Relaxed point defects in LaVO4 (P21/c)

Each is one defect in a periodic cell, named by the atoms that it adds and removes. Nearby atoms may have rearranged, and its site needn't be the most stable one. Unless it was free, the lattice is the bulk crystal's, which may come from another functional.

One interstitial O atom (La12O49V12, charge -1, atomic moments summing to 0.9 μB), loosely relaxed in r2SCAN:
73
Lattice="-6.7238 7.2896 -0.0036 -1.8152 -7.2896 -6.8199 -4.9086 -7.2896 6.8163" pbc="T T T"
O -8.512 -1.198 -5.951
V -7.443 -2.515 -5.545
La -4.172 -2.637 -5.261
O -4.258 -7.235 -5.221
O -6.207 -4.2 -5.096
La -2.013 -6.158 -4.885
V -5.354 -5.944 -4.793
O -6.396 -1.908 -4.306
O -4.084 -4.91 -4.109
O -6.356 -6.464 -3.526
O -6.476 0.769 -3.524
O -8.781 -0.747 -3.251
O -4.117 -2.515 -2.678
O -4.11 -9.776 -2.602
O -2.164 -5.322 -2.564
O -8.924 -5.181 -2.64
V -3.131 -1.2 -2.136
V -9.852 -1.204 -2.016
La -6.494 -8.428 -1.892
La -6.533 -1.124 -1.922
O -4.29 0.036 -1.798
O -6.691 3.629 -1.79
O -6.679 -10.943 -1.72
O -6.664 -3.598 -1.74
O -4.275 -7.274 -1.598
La -4.441 2.528 -1.559
La -11.162 -4.787 -1.518
La -4.421 -4.799 -1.515
V -7.828 -4.822 -1.376
V -7.86 2.445 -1.317
O -2.051 -1.59 -0.864
O -8.717 -8.947 -0.766
O -6.877 -6.142 -0.818
O -8.732 -1.64 -0.795
O -6.953 1.111 -0.725
O -9.006 -11.713 -0.164
O -4.747 4.729 -0.22
O -8.91 -4.435 -0.12
O -2.295 -4.367 -0.149
O -11.175 -2.91 0.148
O -4.522 -2.828 0.083
O -4.669 1.309 0.608
O -6.379 -8.353 0.715
O -11.392 -5.711 0.785
O -4.666 -5.677 0.829
O -6.591 -1.156 0.83
V -5.551 -9.712 1.364
V -5.589 -2.447 1.355
La -8.966 -2.506 1.518
La -2.268 -2.431 1.469
O -6.921 3.61 1.563
O -6.748 -10.913 1.69
O -9.135 -7.338 1.66
O -6.734 -3.689 1.727
O -9.084 0.016 1.706
La -6.887 -6.18 1.862
La -6.823 1.165 1.888
V -10.298 -6.119 2.039
V -3.561 -6.08 2.086
O -9.354 -4.8 2.626
O -11.183 -2.047 2.632
O -4.501 -2.026 2.608
O -9.403 2.556 2.671
O -4.632 -6.558 3.322
O -6.953 -8.103 3.438
O -6.845 -0.668 3.637
O -8.827 -2.523 4.073
O -7.097 -5.282 4.186
V -7.973 -1.208 4.796
La -11.372 -1.186 5.007
O -9.154 0.013 5.144
V -6.039 -4.869 5.461
O -5.11 -6.18 6.068

One interstitial O atom (La12O49V12, charge -3, atomic moments summing to 0.9 μB), loosely relaxed in r2SCAN:
73
Lattice="-6.7238 7.2896 -0.0036 -1.8152 -7.2896 -6.8199 -4.9086 -7.2896 6.8163" pbc="T T T"
O -8.597 -1.221 -5.944
O -5.996 -4.1 -5.572
V -7.332 -2.584 -5.498
La -4.139 -2.635 -5.211
O -4.276 -7.191 -5.117
La -2.062 -6.193 -4.943
V -5.453 -5.901 -4.826
O -6.351 -1.841 -4.255
O -4.167 -4.84 -4.089
O -6.422 -6.256 -3.46
O -6.506 0.833 -3.509
O -8.778 -0.722 -3.233
O -4.068 -9.794 -2.615
O -2.191 -5.303 -2.604
O -8.965 -5.197 -2.645
O -4.148 -2.483 -2.627
V -3.157 -1.157 -2.129
V -9.854 -1.198 -2.014
La -6.525 -1.105 -1.957
La -6.522 -8.405 -1.899
O -6.642 -10.935 -1.787
O -6.677 -3.611 -1.784
O -4.304 0.087 -1.82
O -6.663 3.57 -1.736
O -4.305 -7.28 -1.609
La -4.436 -4.786 -1.581
La -11.148 -4.795 -1.519
V -7.835 -4.834 -1.41
V -7.881 2.413 -1.337
La -4.401 2.616 -1.158
O -2.081 -1.529 -0.854
O -8.681 -8.972 -0.753
O -6.935 -6.161 -0.782
O -8.745 -1.634 -0.797
O -7.062 1.045 -0.704
O -8.905 -4.381 -0.174
O -2.32 -4.342 -0.2
O -8.77 -11.783 -0.085
O -4.554 -2.828 0.071
O -11.156 -2.921 0.174
O -6.364 -8.359 0.729
O -4.79 0.969 0.712
O -11.371 -5.74 0.764
O -4.69 -5.68 0.792
O -6.681 -1.236 0.861
V -5.523 -9.706 1.398
V -5.577 -2.451 1.369
La -8.942 -2.521 1.534
La -2.151 -2.414 1.459
O -6.88 3.501 1.527
O -9.143 -7.339 1.675
O -9.156 -0.011 1.7
O -6.689 -10.919 1.751
O -6.68 -3.723 1.778
La -6.932 -6.176 1.889
La -6.899 1.108 1.89
V -10.305 -6.114 2.053
V -3.619 -6.083 2.069
O -9.31 -4.804 2.518
O -4.489 -1.968 2.604
O -9.436 2.541 2.645
O -11.161 -2.042 2.666
O -4.715 -6.532 3.294
O -7.014 -8.117 3.401
O -6.837 -0.707 3.673
O -8.753 -2.589 4.044
O -7.141 -5.29 4.249
V -7.987 -1.263 4.824
O -9.119 0.038 5.039
La -11.335 -1.215 5.151
V -5.963 -4.895 5.418
O -4.979 -6.179 6.001
O -9.646 -2.325 6.455

One interstitial La atom (La13O48V12, charge +3), loosely relaxed in r2SCAN:
73
Lattice="-6.7238 7.2896 -0.0036 -1.8152 -7.2896 -6.8199 -4.9086 -7.2896 6.8163" pbc="T T T"
O -8.697 -1.067 -6.064
V -7.557 -2.29 -5.506
O -4.293 -7.367 -4.732
V -5.421 -6.028 -4.504
La -1.88 -5.938 -4.542
O -6.391 -1.819 -4.354
O -4.342 -4.753 -4.194
O -6.377 0.885 -3.416
O -6.612 -6.213 -3.332
O -8.701 -0.705 -3.191
O -4.433 -2.633 -2.687
O -9.027 -5.222 -2.597
O -4.028 -9.769 -2.549
V -3.248 -1.469 -2.434
O -2.291 -5.189 -2.347
V -9.831 -1.133 -1.982
O -6.626 -10.79 -1.858
La -6.489 -8.332 -1.875
La -6.567 -1.135 -1.893
O -4.076 -0.078 -1.769
O -6.695 3.636 -1.755
O -4.286 -7.202 -1.654
O -6.776 -3.553 -1.7
La -4.546 2.58 -1.689
La -11.164 -4.77 -1.412
V -7.898 -4.818 -1.377
La -4.585 -4.781 -1.344
O -1.987 -1.757 -1.273
V -7.81 2.452 -1.177
O -8.703 -8.911 -0.849
O -6.863 -6.059 -0.74
O -8.748 -1.516 -0.728
O -6.746 1.181 -0.741
La -2.293 0.257 -0.174
O -8.961 -4.436 -0.102
O -4.752 4.555 -0.017
O -11.191 -2.87 0.136
O -4.369 -2.833 0.195
O -8.698 2.766 0.233
O -6.36 -8.32 0.619
O -6.481 -1.072 0.749
O -4.367 1.424 0.793
O -11.534 -5.6 0.913
O -4.674 -5.649 0.886
V -5.603 -9.695 1.315
La -9.104 -9.754 1.395
O -9.257 -7.238 1.448
V -5.56 -2.386 1.361
La -8.984 -2.502 1.497
O -6.835 -10.897 1.591
O -6.718 -3.616 1.692
La -6.969 -6.139 1.773
O -9.166 -0.023 1.768
La -2.325 -2.736 1.852
La -6.978 1.163 1.892
O -6.691 3.68 1.859
V -10.311 -6.035 2.028
V -3.677 -6.173 2.166
O -9.286 -4.769 2.606
O -11.247 -2.117 2.617
O -4.523 -1.96 2.657
O -7.433 -8.41 2.919
O -9.536 2.442 2.872
O -4.841 -6.747 3.263
O -6.906 -0.7 3.504
O -7.084 -5.282 4.127
O -8.976 -2.456 4.148
V -7.966 -1.159 4.734
La -11.171 -1.286 4.868
O -9.141 0.024 5.173
V -6.013 -4.644 5.301
O -5.153 -6.014 5.951
O -7.221 -4.375 6.518

One interstitial La atom (La13O48V12, charge +2, atomic moments summing to 0.9 μB), loosely relaxed in r2SCAN:
73
Lattice="-6.7238 7.2896 -0.0036 -1.8152 -7.2896 -6.8199 -4.9086 -7.2896 6.8163" pbc="T T T"
O -8.631 -1.068 -6.031
V -7.517 -2.301 -5.487
O -4.259 -7.417 -4.75
La -1.903 -5.99 -4.591
V -5.406 -5.991 -4.484
O -6.344 -1.847 -4.33
O -4.26 -4.741 -4.23
O -6.677 -6.301 -3.367
O -6.412 0.872 -3.443
O -8.681 -0.723 -3.185
O -4.368 -2.652 -2.687
O -9.029 -5.234 -2.597
O -4.022 -9.773 -2.54
O -2.291 -5.194 -2.378
V -3.224 -1.453 -2.405
V -9.832 -1.132 -1.985
La -6.513 -8.33 -1.904
La -6.552 -1.134 -1.903
O -6.643 -10.833 -1.845
O -4.158 -0.078 -1.822
O -4.292 -7.204 -1.662
O -6.754 -3.569 -1.727
La -4.57 2.596 -1.654
O -6.709 3.657 -1.743
La -11.148 -4.757 -1.42
V -7.882 -4.828 -1.39
La -4.548 -4.783 -1.347
O -2.008 -1.716 -1.17
V -7.832 2.463 -1.195
O -8.719 -8.881 -0.853
O -6.783 1.18 -0.761
O -6.865 -6.073 -0.739
O -8.755 -1.503 -0.719
O -8.941 -4.419 -0.119
La -2.485 0.328 -0.138
O -4.715 4.556 0.002
O -11.158 -2.883 0.166
O -4.362 -2.832 0.18
O -8.745 2.803 0.189
O -6.362 -8.334 0.613
O -6.458 -1.087 0.739
O -4.452 1.486 0.755
O -4.662 -5.653 0.882
O -11.518 -5.633 0.879
V -5.587 -9.69 1.326
La -9.063 -9.766 1.395
V -5.554 -2.408 1.352
O -9.231 -7.243 1.491
La -8.988 -2.492 1.518
O -6.806 -10.902 1.589
O -6.723 -3.632 1.678
La -6.953 -6.152 1.779
La -2.291 -2.691 1.829
O -9.148 -0.003 1.775
La -6.889 1.157 1.882
O -6.683 3.677 1.856
V -10.316 -6.042 2.028
V -3.651 -6.146 2.169
O -9.318 -4.756 2.599
O -11.246 -2.083 2.634
O -4.524 -2 2.655
O -9.542 2.487 2.858
O -7.326 -8.389 2.991
O -4.822 -6.707 3.278
O -6.95 -0.746 3.475
O -7.115 -5.296 4.129
O -8.994 -2.463 4.163
V -8 -1.158 4.732
La -11.226 -1.246 4.904
O -9.172 0.039 5.159
V -6.032 -4.689 5.311
O -5.223 -6.068 5.997
O -7.227 -4.325 6.509

One interstitial V atom (La12O48V13, charge +5), loosely relaxed in r2SCAN:
73
Lattice="-6.7238 7.2896 -0.0036 -1.8152 -7.2896 -6.8199 -4.9086 -7.2896 6.8163" pbc="T T T"
O -8.275 -1.282 -6.155
V -7.353 -2.544 -5.459
O -3.946 -7.283 -5.229
La -1.805 -6.118 -4.842
O -6.257 -1.983 -4.262
V -5.279 -6.338 -4.151
O -4.568 -4.838 -4.076
O -6.771 -6.266 -3.386
O -8.719 -0.934 -3.421
O -6.341 0.854 -3.441
O -4.072 -9.761 -2.575
O -8.981 -5.21 -2.59
O -4.111 -2.439 -2.64
O -4.503 -7.089 -2.501
O -2.242 -5.431 -2.498
V -9.926 -1.053 -2.241
V -3.107 -1.179 -2.142
La -6.694 -8.479 -1.86
La -6.649 -1.107 -1.888
O -6.855 3.738 -1.862
O -6.654 -3.545 -1.776
O -6.762 -11.1 -1.579
O -3.982 0.247 -1.522
V -7.765 -4.819 -1.441
La -10.992 -4.697 -1.428
La -4.432 -4.693 -1.33
V -7.865 2.444 -1.328
O -8.882 -8.986 -0.833
O -6.759 -6.085 -0.784
O -8.996 -1.178 -0.827
O -2.197 -1.315 -0.665
O -6.739 1.285 -0.718
O -2.505 2.257 -0.318
O -8.781 -4.357 -0.15
O -2.214 -4.351 -0.095
V -2.795 0.595 -0.024
O -11.201 -2.899 0.195
O -4.474 -2.809 0.189
O -4.457 4.132 0.175
O -6.619 -8.468 0.687
O -6.636 -1.118 0.704
O -11.399 -5.791 0.769
O -4.606 -5.79 0.939
O -4.258 0.892 0.957
V -5.621 -9.699 1.371
V -5.573 -2.307 1.392
La -9.015 -9.81 1.458
La -9 -2.4 1.45
La -2.179 -2.571 1.592
O -9.09 -7.333 1.694
La -6.987 -6.055 1.715
O -6.777 -10.947 1.791
O -6.658 -3.568 1.784
O -6.726 3.562 1.81
La -6.931 1.145 1.901
V -10.263 -6.112 2.012
O -9.186 0.031 1.974
V -3.622 -6.049 2.292
O -9.346 -4.735 2.466
O -11.278 -1.818 2.564
O -4.439 -1.76 2.611
O -9.389 2.573 2.664
O -6.911 -8.047 3.499
O -6.957 -0.792 3.528
O -4.789 -6.147 3.7
O -7.227 -5.047 4.007
O -9.156 -2.405 4.126
V -8.104 -1.168 4.728
V -5.846 -5.205 4.957
La -9.552 -4.612 4.996
La -11.37 -1.17 4.957
O -9.216 0.08 5.137
O -5.644 -6.495 6.178

One interstitial V atom (La12O48V13, charge +4, atomic moments summing to 0.9 μB), loosely relaxed in r2SCAN:
73
Lattice="-6.7238 7.2896 -0.0036 -1.8152 -7.2896 -6.8199 -4.9086 -7.2896 6.8163" pbc="T T T"
O -8.27 -1.267 -6.14
V -7.355 -2.542 -5.459
O -3.986 -7.287 -5.172
La -1.826 -6.146 -4.869
O -6.252 -2 -4.261
V -5.317 -6.291 -4.23
O -4.578 -4.799 -4.068
O -6.351 0.842 -3.457
O -8.699 -0.922 -3.405
O -6.751 -6.298 -3.324
O -4.071 -9.751 -2.571
O -8.984 -5.23 -2.594
O -4.112 -2.434 -2.619
O -4.491 -7.084 -2.454
O -2.233 -5.42 -2.519
V -9.925 -1.037 -2.234
V -3.121 -1.159 -2.117
La -6.674 -8.452 -1.867
La -6.631 -1.104 -1.884
O -6.831 3.732 -1.865
O -6.662 -3.554 -1.786
O -6.745 -11.084 -1.615
O -4.069 0.211 -1.527
V -7.776 -4.822 -1.436
La -11.002 -4.698 -1.449
La -4.437 -4.707 -1.372
V -7.869 2.453 -1.339
O -8.876 -8.983 -0.828
O -9.006 -1.162 -0.81
O -6.796 -6.082 -0.738
O -2.183 -1.31 -0.65
O -6.765 1.278 -0.716
O -8.815 -4.315 -0.181
O -2.225 -4.324 -0.125
V -2.763 0.604 -0.051
O -11.207 -2.906 0.19
O -4.485 -2.832 0.191
O -4.457 4.15 0.169
O -6.616 -8.475 0.693
O -6.645 -1.145 0.707
O -11.391 -5.791 0.761
O -4.596 -5.808 0.913
O -4.324 0.973 0.981
V -5.619 -9.708 1.37
La -8.997 -2.398 1.446
V -5.584 -2.342 1.395
La -9.006 -9.837 1.455
La -2.188 -2.553 1.589
O -9.091 -7.336 1.691
O -6.768 -10.954 1.794
La -6.962 -6.087 1.752
O -6.675 -3.599 1.782
O -6.724 3.557 1.797
La -6.862 1.12 1.898
V -10.259 -6.111 2.008
O -9.167 0.042 1.983
V -3.619 -6.042 2.277
O -9.351 -4.732 2.468
O -11.269 -1.824 2.559
O -4.461 -1.8 2.615
O -9.416 2.6 2.661
O -6.912 -8.028 3.521
O -6.952 -0.806 3.528
O -4.806 -6.148 3.652
O -7.241 -5.082 4.022
O -9.145 -2.418 4.131
V -8.099 -1.177 4.73
La -11.377 -1.166 4.94
V -5.849 -5.187 4.981
La -9.528 -4.631 5.027
O -9.216 0.072 5.132
O -5.54 -6.479 6.148
O -7.326 -5.001 6.52

O in place of one La atom (La11O49V12, charge +1), loosely relaxed in r2SCAN:
72
Lattice="-6.7238 7.2896 -0.0036 -1.8152 -7.2896 -6.8199 -4.9086 -7.2896 6.8163" pbc="T T T"
O -6.225 -2.908 -6.546
O -8.448 -1.334 -6.15
V -7.381 -2.406 -5.389
O -4.138 -7.15 -5.075
O -2.505 -6.563 -4.823
V -5.465 -5.973 -4.705
O -2.425 -5.481 -4.347
O -6.321 -1.72 -4.202
O -4.684 -4.602 -4.101
O -6.512 -6.436 -3.463
O -8.824 -0.925 -3.294
O -6.609 1.096 -3.11
O -4.091 -9.898 -2.523
O -9.09 -5.301 -2.514
O -4.238 -2.427 -2.523
O -2.399 -4.838 -2.058
V -9.888 -1.256 -2.007
V -3.191 -1.188 -1.966
V -7.469 2.151 -1.889
La -6.558 -8.417 -1.841
O -4.33 -7.278 -1.781
O -6.818 -3.596 -1.753
La -6.554 -1.162 -1.833
O -6.586 3.579 -1.666
O -6.66 -10.861 -1.613
O -4.315 0.07 -1.577
La -4.693 -4.797 -1.485
La -4.238 2.588 -1.397
La -11.245 -4.833 -1.328
V -7.957 -4.834 -1.318
O -8.767 -8.82 -0.721
O -6.94 -6.097 -0.738
O -2.137 -1.681 -0.709
O -8.786 -1.555 -0.727
O -7.228 1.18 -0.534
O -8.901 -11.714 -0.015
O -8.965 -4.372 -0.045
O -4.372 -3.085 0.273
O -11.226 -2.897 0.251
O -4.644 -5.874 0.736
O -6.398 -1.184 0.742
O -6.483 -8.324 0.819
O -4.72 1.593 0.835
O -11.266 -5.724 0.94
V -5.473 -2.463 1.423
V -5.572 -9.641 1.462
La -8.997 -9.69 1.579
La -8.949 -2.513 1.593
La -2.1 -2.428 1.636
O -9.103 -0.093 1.791
O -6.811 -10.742 1.911
O -9.145 -7.248 1.932
O -6.662 -3.647 1.866
O -6.653 3.63 1.929
La -6.882 -6.121 1.998
V -3.537 -6.118 2.007
La -6.928 1.134 1.984
O -9.206 2.522 2.209
V -10.355 -6.066 2.27
O -4.368 -1.902 2.623
O -9.384 -4.738 2.705
O -11.179 -1.942 2.697
O -4.585 -6.342 3.332
O -6.958 -8.047 3.634
O -6.917 -0.787 3.569
O -7.058 -5.225 4.311
O -8.928 -2.528 4.258
V -8.03 -1.178 4.813
La -11.494 -1.099 4.993
O -9.233 0.002 5.166
V -5.959 -4.833 5.58
O -4.966 -6.134 6.031

O in place of one La atom (La11O49V12, charge +3), loosely relaxed in r2SCAN:
72
Lattice="-6.7238 7.2896 -0.0036 -1.8152 -7.2896 -6.8199 -4.9086 -7.2896 6.8163" pbc="T T T"
O -8.018 -0.712 -6.09
V -7.4 -2.438 -5.349
O -8.616 -0.077 -5.06
V -5.34 -6.07 -4.607
O -4.193 -7.437 -4.515
O -6.199 -2.242 -4.186
O -4.55 -4.67 -4.061
O -8.5 -0.932 -4.019
O -6.526 -6.394 -3.425
O -6.244 0.742 -3.262
O -3.928 -9.454 -2.821
O -9.002 -5.242 -2.634
O -2.337 -5.949 -2.507
O -3.989 -2.473 -2.502
V -3.202 -7.946 -2.408
O -6.867 3.473 -2.05
V -2.994 -1.198 -1.916
La -6.606 -8.383 -1.809
O -6.697 -3.602 -1.759
La -6.302 -1.173 -1.752
O -6.724 -10.84 -1.75
La -4.539 2.462 -1.558
O -4.478 -7.226 -1.547
La -11.218 -4.757 -1.501
La -4.492 -4.747 -1.492
O -4.14 0.016 -1.503
V -7.903 2.206 -1.492
V -7.906 -4.787 -1.393
O -8.755 -1.168 -1.306
O -8.862 -8.945 -0.726
O -7.055 -6.107 -0.687
O -1.854 -1.585 -0.663
O -6.807 1.187 -0.647
O -2.259 -4.414 -0.332
O -9.008 -4.191 -0.244
O -8.988 -11.636 -0.122
O -11.28 -2.866 0.034
O -4.839 4.504 0.019
O -4.609 -2.802 0.144
O -6.61 -8.449 0.803
O -11.331 -5.747 0.775
O -4.704 -5.622 0.806
O -6.711 -1.176 0.798
O -4.523 1.506 0.854
V -5.584 -9.735 1.343
La -9.032 -2.451 1.418
V -5.702 -2.434 1.416
La -2.467 -2.593 1.505
La -8.804 -9.847 1.617
O -9.119 0.042 1.598
O -9.161 -7.348 1.74
O -6.82 3.727 1.746
O -6.672 -10.917 1.842
O -6.825 -3.672 1.767
La -6.93 -6.162 1.901
La -6.864 1.135 1.924
V -3.595 -6.078 2.021
V -10.327 -6.12 2.114
O -9.341 -4.784 2.544
O -11.144 -1.972 2.534
O -4.589 -2.013 2.646
O -9.425 2.554 2.642
O -4.673 -6.598 3.234
O -6.899 -8.057 3.604
O -6.944 -0.754 3.584
O -7.17 -5.191 4.2
O -9.032 -2.506 4.169
La -11.39 -1.233 4.793
V -8.069 -1.215 4.78
O -9.221 0.013 5.135
V -6.066 -4.783 5.452
O -5.053 -6.117 5.778

O in place of one La atom (La11O49V12, charge -1), loosely relaxed in r2SCAN:
72
Lattice="-6.7238 7.2896 -0.0036 -1.8152 -7.2896 -6.8199 -4.9086 -7.2896 6.8163" pbc="T T T"
O -8.457 -1.288 -6.16
V -7.447 -2.446 -5.47
O -4.451 -7.468 -5.065
V -5.443 -6.132 -4.76
O -6.43 -1.886 -4.192
O -4.67 -4.728 -4.101
O -2.146 -6.42 -3.861
O -6.58 -6.553 -3.528
O -8.675 -0.461 -3.29
O -6.301 1.075 -3.062
O -2.35 -5.536 -2.789
O -3.961 -9.764 -2.692
O -4.108 -2.473 -2.668
O -9.048 -5.262 -2.573
V -3.083 -1.204 -2.102
V -9.881 -1.133 -2.069
La -6.596 -8.414 -1.891
La -6.399 -1.1 -1.861
O -6.748 -3.569 -1.808
O -6.621 3.576 -1.772
O -6.676 -10.862 -1.629
O -4.343 -7.292 -1.63
La -4.573 -4.754 -1.599
O -4.19 0.001 -1.578
V -7.726 2.297 -1.569
La -4.361 2.479 -1.507
V -7.911 -4.788 -1.386
La -11.236 -4.829 -1.342
O -1.999 -1.675 -0.884
O -8.769 -1.574 -0.874
O -6.934 -6.077 -0.81
O -8.766 -8.872 -0.741
O -2.245 -4.38 -0.586
O -7.02 1.092 -0.61
O -8.964 -11.781 -0.096
O -8.956 -4.328 -0.137
O -4.522 -2.846 0.056
O -11.228 -2.895 0.158
O -4.482 4.356 0.172
O -6.387 -8.256 0.709
O -4.669 -5.635 0.707
O -6.547 -1.147 0.804
O -4.726 1.552 0.797
O -11.272 -5.729 0.907
V -5.586 -2.468 1.345
V -5.589 -9.631 1.386
La -2.242 -2.501 1.39
La -9.013 -2.501 1.523
La -9.072 -9.894 1.554
O -9.147 -0.024 1.612
O -6.763 -3.682 1.676
O -6.808 -10.711 1.823
O -6.771 3.608 1.783
O -9.191 -7.363 1.94
La -6.942 -6.137 1.891
V -3.581 -6.067 1.955
La -6.926 1.143 1.956
V -10.331 -6.082 2.24
O -9.309 2.532 2.443
O -9.248 -4.777 2.577
O -4.514 -2.154 2.628
O -11.164 -1.993 2.63
O -4.661 -6.477 3.198
O -6.881 -8.027 3.514
O -6.977 -0.809 3.558
O -7.072 -5.203 4.213
O -8.986 -2.538 4.232
V -8.052 -1.224 4.813
La -11.418 -1.112 4.911
O -9.208 0.005 5.156
V -5.998 -4.847 5.51
O -4.959 -6.138 5.874

O in place of one La atom (La11O49V12, charge -3), loosely relaxed in r2SCAN:
72
Lattice="-6.7238 7.2896 -0.0036 -1.8152 -7.2896 -6.8199 -4.9086 -7.2896 6.8163" pbc="T T T"
V -7.438 -2.44 -5.461
La -4.173 -2.648 -5.266
V -5.501 -6.109 -4.79
O -6.329 -1.871 -4.257
O -4.812 -4.692 -4.069
O -2.248 -5.789 -3.984
O -6.648 -6.609 -3.606
O -8.779 -1.092 -3.299
O -6.138 0.931 -3.193
O -2.19 -5.278 -2.706
O -4.046 -2.519 -2.689
O -9.032 -5.283 -2.597
O -4.209 -9.835 -2.48
V -9.88 -1.252 -2.053
V -3.106 -1.223 -2.058
La -6.499 -8.412 -1.918
La -6.602 -1.074 -1.927
O -4.289 -7.222 -1.811
O -6.737 -3.572 -1.836
O -6.642 3.631 -1.72
O -6.728 -10.86 -1.602
La -4.499 -4.763 -1.589
La -4.481 2.413 -1.557
O -4.236 -0.044 -1.541
La -11.258 -4.845 -1.375
V -7.88 -4.804 -1.424
V -7.868 2.443 -1.381
O -6.888 -6.087 -0.854
O -8.722 -8.883 -0.754
O -2.027 -1.697 -0.831
O -8.801 -1.539 -0.743
O -7.018 1.099 -0.689
O -2.302 -4.361 -0.209
O -8.912 -4.339 -0.168
O -9.002 -11.827 -0.081
O -4.536 -2.82 0.044
O -4.517 4.338 0.162
O -11.187 -2.994 0.252
O -6.634 5.992 0.639
O -6.182 -8.175 0.654
O -4.677 -5.592 0.746
O -11.2 -5.822 0.798
O -6.558 -1.133 0.809
O -4.783 1.597 0.77
V -5.576 -2.445 1.331
V -5.524 -9.583 1.406
La -8.969 -2.507 1.529
La -2.2 -2.439 1.514
O -2.694 -0.132 1.646
O -9.154 0.012 1.628
O -6.739 -3.675 1.673
O -6.825 -10.554 1.827
O -9.045 -7.384 1.8
O -6.751 3.606 1.811
La -6.893 -6.13 1.891
La -6.946 1.134 1.899
V -3.585 -6.036 1.99
V -10.232 -6.144 2.127
O -9.194 -4.81 2.506
O -4.497 -2.135 2.618
O -9.354 2.544 2.588
O -11.107 -1.965 2.665
O -4.676 -6.502 3.198
O -7 -0.847 3.517
O -6.892 -7.997 3.576
O -7.1 -5.2 4.208
O -8.935 -2.615 4.24
V -8.023 -1.273 4.802
La -11.444 -1.139 4.945
O -9.203 -0.053 5.125
V -6.037 -4.855 5.515
O -4.979 -6.147 5.844

O in place of one La atom (La11O49V12, charge -5), loosely relaxed in r2SCAN:
72
Lattice="-6.7238 7.2896 -0.0036 -1.8152 -7.2896 -6.8199 -4.9086 -7.2896 6.8163" pbc="T T T"
O -8.336 -1.333 -6.194
O -3.782 -5.491 -5.44
V -7.388 -2.473 -5.378
La -4.158 -3.131 -5.151
V -5.196 -6.161 -4.806
O -8.522 -3.666 -4.832
O -4.573 -7.768 -4.551
O -6.242 -1.884 -4.228
O -5.223 -4.688 -3.7
O -6.755 -6.697 -3.612
O -8.664 -0.873 -3.255
O -6.165 0.931 -3.259
O -3.937 -2.589 -2.675
O -9.01 -5.301 -2.575
O -4.047 -9.811 -2.539
O -2.281 -5.192 -2.477
La -6.454 -8.325 -2.103
V -3.044 -1.255 -2.073
V -9.813 -1.172 -2.062
La -6.545 -1.05 -1.942
O -6.628 -10.857 -1.847
O -4.256 -7.227 -1.684
O -6.799 -3.474 -1.732
O -4.2 -0.052 -1.671
O -6.697 3.662 -1.711
La -4.488 2.401 -1.57
La -4.482 -4.772 -1.51
La -11.22 -4.815 -1.407
V -7.864 -4.786 -1.407
V -7.864 2.445 -1.299
O -8.67 -8.692 -0.86
O -6.817 -6.03 -0.832
O -2.013 -1.634 -0.77
O -8.77 -1.521 -0.746
O -6.889 1.123 -0.729
O -8.921 -4.37 -0.153
O -2.112 -4.432 0.042
O -4.441 -2.822 0.015
O -11.135 -2.964 0.206
O -4.532 4.108 0.305
O -6.134 -8.194 0.622
O -6.5 -1.161 0.727
O -4.556 1.369 0.728
O -11.23 -5.805 0.77
O -4.628 -5.557 0.809
V -5.566 -2.511 1.249
V -5.475 -9.59 1.369
O -6.762 -3.728 1.509
La -8.911 -2.455 1.52
La -2.187 -2.537 1.617
O -9.085 0.063 1.6
O -6.727 -10.632 1.791
O -9.022 -7.275 1.777
La -6.871 -6.203 1.786
La -6.712 1.089 1.912
V -3.532 -6.038 2.036
V -10.228 -6.074 2.095
O -9.297 -4.675 2.534
O -4.582 -2.332 2.606
O -11.056 -1.967 2.628
O -9.415 2.555 2.764
O -4.647 -6.598 3.176
O -7.17 -1.023 3.315
O -6.819 -8.078 3.559
O -7.065 -5.264 3.976
O -9.065 -2.57 4.435
V -8.044 -1.229 4.764
La -11.415 -1.129 4.954
O -9.208 0.023 5.063
V -6.008 -4.785 5.244
O -5.046 -6.084 5.799
O -7.217 -4.148 6.248

O in place of one La atom (La11O49V12, charge +2, atomic moments summing to 2.5 μB), loosely relaxed in r2SCAN:
72
Lattice="-6.7238 7.2896 -0.0036 -1.8152 -7.2896 -6.8199 -4.9086 -7.2896 6.8163" pbc="T T T"
O -7.665 -0.828 -6.286
O -8.522 -0.165 -5.436
V -7.324 -2.501 -5.306
V -5.427 -6.077 -4.53
O -4.237 -7.417 -4.42
O -8.645 -1.004 -4.389
O -6.251 -2.189 -4.054
O -4.673 -4.656 -3.994
O -6.662 -6.402 -3.397
O -6.339 0.756 -3.278
O -3.806 -9.5 -2.804
V -3.392 -7.868 -2.742
O -2.308 -5.884 -2.61
O -9.035 -5.215 -2.588
O -3.968 -2.496 -2.48
O -6.833 3.485 -1.971
V -2.988 -1.203 -1.912
La -6.7 -8.385 -1.773
O -8.644 -0.655 -1.755
O -6.735 -10.837 -1.713
O -4.56 -7.198 -1.719
O -6.72 -3.59 -1.7
La -6.272 -1.179 -1.715
La -11.252 -4.726 -1.518
La -4.517 -4.725 -1.459
O -4.152 0.008 -1.529
V -7.844 2.21 -1.474
La -4.439 2.454 -1.446
V -7.937 -4.773 -1.344
O -8.884 -8.863 -0.725
O -7.101 -6.095 -0.643
O -1.859 -1.551 -0.644
O -6.76 1.209 -0.611
O -2.238 -4.436 -0.338
O -9.027 -4.153 -0.188
O -8.947 -11.717 -0.065
O -11.294 -2.815 0.03
O -4.603 -2.804 0.163
O -4.527 4.325 0.242
O -6.626 -8.412 0.81
O -11.253 -5.651 0.784
O -4.709 -5.656 0.772
O -6.74 -1.209 0.792
O -4.552 1.433 0.897
V -5.609 -9.712 1.337
V -5.695 -2.433 1.445
La -2.451 -2.618 1.49
La -8.865 -9.872 1.587
La -9.041 -2.515 1.598
O -9.162 -0.013 1.602
O -6.784 3.671 1.7
O -6.713 -10.89 1.813
O -9.183 -7.357 1.827
O -6.791 -3.688 1.819
La -6.934 -6.17 1.954
V -3.611 -6.097 2
La -6.917 1.119 1.962
V -10.316 -6.114 2.169
O -9.313 -4.809 2.645
O -11.168 -2.008 2.552
O -9.396 2.525 2.597
O -4.572 -2.018 2.664
O -4.703 -6.55 3.215
O -7.005 -0.86 3.533
O -6.886 -8.075 3.611
O -7.13 -5.253 4.277
O -9.117 -2.521 4.275
La -11.399 -1.165 4.77
V -8.108 -1.212 4.79
O -9.225 0.059 5.043
V -6.022 -4.826 5.516
O -4.942 -6.112 5.858
